Relaxed structures from a DFT study of AlMe2Cl adsorbed on bare NiAl(110)

They can include metastable forms and reference structures, such as a clean host or a free molecule. Learned potentials proposed many of the starting structures, and made any amorphous part.

A slab (Al33C2ClH6Ni32), relaxed in r2SCAN+rVV10 with the first 32 atoms held:
74
Lattice="11.4299 0 0 -5.7149 8.0822 0 0 0 27" pbc="T T F"
Al 1.429 0 5
Al 4.286 0 5
Al 7.144 0 5
Al 10.001 0 5
Ni 0 2.021 5
Ni 2.857 2.021 5
Ni 5.715 2.021 5
Ni 8.572 2.021 5
Al -1.429 4.041 5
Al 1.429 4.041 5
Al 4.286 4.041 5
Al 7.144 4.041 5
Ni -2.857 6.062 5
Ni 0 6.062 5
Ni 2.857 6.062 5
Ni 5.715 6.062 5
Ni 0 0 7.021
Ni 2.857 0 7.021
Ni 5.715 0 7.021
Ni 8.572 0 7.021
Al -1.429 2.021 7.021
Al 1.429 2.021 7.021
Al 4.286 2.021 7.021
Al 7.144 2.021 7.021
Ni -2.857 4.041 7.021
Ni 0 4.041 7.021
Ni 2.857 4.041 7.021
Ni 5.715 4.041 7.021
Al -4.286 6.062 7.021
Al -1.429 6.062 7.021
Al 1.429 6.062 7.021
Al 4.286 6.062 7.021
Al 4.283 0.004 9.037
Al 10.003 0.003 9.049
Ni 0.005 2.024 9.006
Ni 2.856 2.022 9.009
Ni 5.715 2.019 9.008
Ni 8.568 2.006 9.022
Al -1.43 4.038 9.035
Al 1.426 4.043 9.031
Al 4.288 4.039 9.04
Al 7.147 4.044 9.028
Ni -2.853 6.059 9.006
Ni 0.001 6.065 9.024
Ni 2.872 6.067 9.046
Al -4.279 8.081 9.031
Al 1.419 8.08 9.022
Ni 5.695 6.066 9.064
Ni 0.031 0.009 10.924
Ni 2.862 0.011 10.945
Ni 5.705 0.01 10.935
Ni -2.855 4.039 10.934
Ni -0.003 4.042 10.939
Ni 2.849 4.049 10.92
Ni 5.73 4.05 10.926
Ni 8.532 0.007 10.96
Al 1.432 2.03 11.145
Al 4.287 2.037 11.141
Al 7.143 2.034 11.132
Al 9.997 2.014 11.133
Al -4.257 6.063 11.128
Al -1.436 6.063 11.135
Al 1.42 6.064 11.136
Al 4.284 6.071 11.33
Al 2.591 7.734 13.414
Cl 4.361 6.189 13.67
H 0.929 5.665 13.798
H 0.149 7.218 14.101
H 9.839 1.601 14.184
C 1.098 6.678 14.175
H 8.146 2.069 14.332
C 8.843 1.233 14.448
H 1.341 6.568 15.24
H 8.864 0.969 15.511

A slab (Al33C2ClH6Ni32), relaxed in r2SCAN+rVV10 with the first 32 atoms held:
74
Lattice="11.4299 0 0 -5.7149 8.0822 0 0 0 27" pbc="T T F"
Al 1.429 0 5
Al 4.286 0 5
Al 7.144 0 5
Al 10.001 0 5
Ni 0 2.021 5
Ni 2.857 2.021 5
Ni 5.715 2.021 5
Ni 8.572 2.021 5
Al -1.429 4.041 5
Al 1.429 4.041 5
Al 4.286 4.041 5
Al 7.144 4.041 5
Ni -2.857 6.062 5
Ni 0 6.062 5
Ni 2.857 6.062 5
Ni 5.715 6.062 5
Ni 0 0 7.021
Ni 2.857 0 7.021
Ni 5.715 0 7.021
Ni 8.572 0 7.021
Al -1.429 2.021 7.021
Al 1.429 2.021 7.021
Al 4.286 2.021 7.021
Al 7.144 2.021 7.021
Ni -2.857 4.041 7.021
Ni 0 4.041 7.021
Ni 2.857 4.041 7.021
Ni 5.715 4.041 7.021
Al -4.286 6.062 7.021
Al -1.429 6.062 7.021
Al 1.429 6.062 7.021
Al 4.286 6.062 7.021
Al 10.002 0.004 9.043
Ni 0.005 2.019 9.006
Ni 2.857 2.016 9.018
Ni 5.713 2.027 9.014
Ni 8.572 2.025 9.009
Al -1.423 4.039 9.035
Al 1.425 4.044 9.033
Al 4.281 4.035 9.032
Al 7.147 4.042 9.038
Ni -2.854 6.058 9.012
Ni -0.001 6.064 9.009
Al -4.284 8.074 9.029
Al -1.429 8.08 9.039
Al 1.427 8.081 9.025
Ni 5.693 6.049 9.053
Ni 2.879 6.06 9.063
Ni 2.855 0 10.941
Ni -2.833 4.034 10.931
Ni 0.003 4.033 10.944
Ni 2.848 4.034 10.925
Ni -5.699 8.075 10.924
Ni 0.004 8.08 10.933
Ni 2.838 8.081 10.925
Ni 5.685 4.023 10.965
Al 1.422 2.014 11.136
Al 7.14 2.019 11.126
Al 10.002 2.006 11.138
Al 7.153 6.046 11.116
Al -1.426 6.062 11.142
Al 1.404 6.059 11.128
Al 4.297 2.012 11.152
Al 4.293 6.072 11.336
Al 5.289 3.951 13.437
Cl 4.193 6.021 13.679
H 2.978 2.858 13.984
H 4.232 1.617 14.07
H 7.508 5.136 14.088
H 7.681 3.394 14.236
C 4.02 2.675 14.256
C 6.985 4.224 14.391
H 4.106 2.823 15.341
H 6.79 4.297 15.467

A slab (Al33C2ClH6Ni32), relaxed in r2SCAN+rVV10 with the first 32 atoms held:
74
Lattice="11.4299 0 0 -5.7149 8.0822 0 0 0 27" pbc="T T F"
Al 1.429 0 5
Al 4.286 0 5
Al 7.144 0 5
Al 10.001 0 5
Ni 0 2.021 5
Ni 2.857 2.021 5
Ni 5.715 2.021 5
Ni 8.572 2.021 5
Al -1.429 4.041 5
Al 1.429 4.041 5
Al 4.286 4.041 5
Al 7.144 4.041 5
Ni -2.857 6.062 5
Ni 0 6.062 5
Ni 2.857 6.062 5
Ni 5.715 6.062 5
Ni 0 0 7.021
Ni 2.857 0 7.021
Ni 5.715 0 7.021
Ni 8.572 0 7.021
Al -1.429 2.021 7.021
Al 1.429 2.021 7.021
Al 4.286 2.021 7.021
Al 7.144 2.021 7.021
Ni -2.857 4.041 7.021
Ni 0 4.041 7.021
Ni 2.857 4.041 7.021
Ni 5.715 4.041 7.021
Al -4.286 6.062 7.021
Al -1.429 6.062 7.021
Al 1.429 6.062 7.021
Al 4.286 6.062 7.021
Al 1.427 0.009 9.028
Al 7.145 0.002 9.025
Al 10.001 0.004 9.039
Ni -0.003 2.025 9.011
Ni 8.572 2.019 9.009
Al -1.435 4.044 9.035
Al 1.427 4.042 9.04
Al 4.292 4.048 9.03
Al 7.147 4.039 9.034
Ni -2.862 6.064 9.005
Ni 0 6.058 9.009
Ni 2.859 6.057 9.013
Ni 5.715 6.067 9.018
Al -1.429 8.079 9.044
Ni 2.881 2.035 9.054
Ni 5.693 2.022 9.062
Ni 0.004 0.002 10.94
Ni 2.841 0.008 10.924
Ni 5.734 0.002 10.926
Ni 8.567 0.004 10.933
Ni -0.025 4.048 10.932
Ni 5.722 4.049 10.925
Ni -2.861 4.05 10.944
Ni 2.894 4.062 10.965
Al 1.419 2.038 11.114
Al 7.167 2.025 11.129
Al 9.998 2.021 11.142
Al -4.279 6.07 11.134
Al -1.43 6.076 11.139
Al 1.433 6.062 11.128
Al 4.276 6.075 11.15
Al 4.279 2.01 11.337
Al 3.345 4.167 13.43
Cl 4.35 2.057 13.686
H 5.711 5.144 13.956
H 4.532 6.458 14.019
H 1.028 3.17 14.078
C 4.68 5.392 14.223
H 1.038 4.915 14.297
C 1.646 4.01 14.405
H 4.584 5.269 15.31
H 1.855 3.879 15.473

A slab (Al33C2ClH6Ni32), relaxed in rev-vdW-DF2 with the first 32 atoms held:
74
Lattice="11.5225 0 0 -5.7612 8.1476 0 0 0 27.2187" pbc="T T F"
Al 1.441 0 5.04
Al 4.321 0 5.04
Al 7.202 0 5.04
Al 10.082 0 5.04
Ni 0 2.037 5.04
Ni 2.88 2.037 5.04
Ni 5.761 2.037 5.04
Ni 8.641 2.037 5.04
Al -1.441 4.074 5.04
Al 1.441 4.074 5.04
Al 4.321 4.074 5.04
Al 7.202 4.074 5.04
Ni -2.88 6.111 5.04
Ni 0 6.111 5.04
Ni 2.88 6.111 5.04
Ni 5.761 6.111 5.04
Ni 0 0 7.078
Ni 2.88 0 7.078
Ni 5.761 0 7.078
Ni 8.641 0 7.078
Al -1.441 2.037 7.078
Al 1.441 2.037 7.078
Al 4.321 2.037 7.078
Al 7.202 2.037 7.078
Ni -2.88 4.074 7.078
Ni 0 4.074 7.078
Ni 2.88 4.074 7.078
Ni 5.761 4.074 7.078
Al -4.321 6.111 7.078
Al -1.441 6.111 7.078
Al 1.441 6.111 7.078
Al 4.321 6.111 7.078
Al 4.318 0.004 9.114
Al 10.082 0.001 9.126
Ni 0.005 2.04 9.075
Ni 2.879 2.04 9.079
Ni 5.762 2.035 9.078
Ni 8.638 2.022 9.091
Al -1.44 4.071 9.111
Al 1.436 4.076 9.106
Al 4.323 4.073 9.114
Al 7.206 4.077 9.103
Ni -2.875 6.108 9.077
Ni -0.001 6.115 9.09
Ni 2.895 6.117 9.113
Ni 5.743 6.116 9.132
Al -4.312 8.146 9.106
Al 1.431 8.146 9.1
Ni 0.028 0.009 11.013
Ni 2.886 0.01 11.039
Ni 5.751 0.011 11.029
Ni -2.877 4.074 11.028
Ni -0.003 4.074 11.034
Ni 2.873 4.079 11.011
Ni 5.775 4.083 11.016
Ni 8.603 0.006 11.063
Al 1.444 2.045 11.246
Al 10.079 2.03 11.231
Al 4.322 2.054 11.243
Al 7.2 2.052 11.227
Al -4.295 6.113 11.231
Al -1.444 6.113 11.24
Al 1.433 6.111 11.219
Al 4.319 6.116 11.43
Al 2.671 7.866 13.553
Cl 4.375 6.213 13.784
H 0.925 5.909 14.004
H 10.152 1.581 14.189
H 0.198 7.511 14.258
H 8.492 2.184 14.397
C 1.128 6.929 14.371
C 9.137 1.297 14.512
H 1.342 6.837 15.452
H 9.188 1.059 15.589

A slab (Al33C2ClH6Ni32), relaxed in vdW-DF2 with the first 32 atoms held:
74
Lattice="11.7522 0 0 -5.8761 8.3101 0 0 0 27.7614" pbc="T T F"
Al 1.469 0 5.141
Al 4.407 0 5.141
Al 7.346 0 5.141
Al 10.283 0 5.141
Ni 0 2.078 5.141
Ni 2.938 2.078 5.141
Ni 5.876 2.078 5.141
Ni 8.814 2.078 5.141
Al -1.469 4.155 5.141
Al 1.469 4.155 5.141
Al 4.407 4.155 5.141
Al 7.346 4.155 5.141
Ni -2.938 6.233 5.141
Ni 0 6.233 5.141
Ni 2.938 6.233 5.141
Ni 5.876 6.233 5.141
Ni 0 0 7.219
Ni 2.938 0 7.219
Ni 5.876 0 7.219
Ni 8.814 0 7.219
Al -1.469 2.078 7.219
Al 1.469 2.078 7.219
Al 4.407 2.078 7.219
Al 7.346 2.078 7.219
Ni -2.938 4.155 7.219
Ni 0 4.155 7.219
Ni 2.938 4.155 7.219
Ni 5.876 4.155 7.219
Al -4.407 6.233 7.219
Al -1.469 6.233 7.219
Al 1.469 6.233 7.219
Al 4.407 6.233 7.219
Ni 0 2.076 9.246
Ni 2.936 2.08 9.247
Ni 5.88 2.073 9.25
Ni -2.937 6.232 9.247
Al 4.402 0.003 9.303
Al 7.352 0 9.316
Al 10.27 0 9.327
Ni 8.811 2.066 9.259
Al -1.468 4.158 9.303
Al 1.465 4.157 9.298
Al 4.409 4.153 9.303
Al 7.347 4.16 9.295
Ni 0.002 6.24 9.252
Ni 2.953 6.242 9.277
Ni 5.857 6.24 9.288
Al -4.4 8.308 9.298
Ni 0.019 0.003 11.247
Ni 2.94 4.162 11.247
Ni 2.94 0.009 11.277
Ni 5.852 0.009 11.26
Ni -2.938 4.16 11.262
Ni -0.001 4.156 11.271
Ni 5.88 4.165 11.253
Ni 8.808 0.01 11.381
Al -1.47 2.082 11.445
Al 1.465 6.234 11.422
Al 1.474 2.085 11.475
Al 4.405 2.092 11.477
Al 7.343 2.091 11.453
Al -4.387 6.235 11.459
Al -1.473 6.234 11.478
Al 4.41 6.224 11.725
Al 2.985 8.182 14.009
Cl 4.44 6.281 14.151
H -0.861 1.45 14.521
H 0.971 6.576 14.513
H 9.367 2.32 14.745
H 0.473 8.263 14.661
C 1.296 7.565 14.848
C 9.862 1.352 14.875
H 1.446 7.509 15.934
H 9.903 1.149 15.953
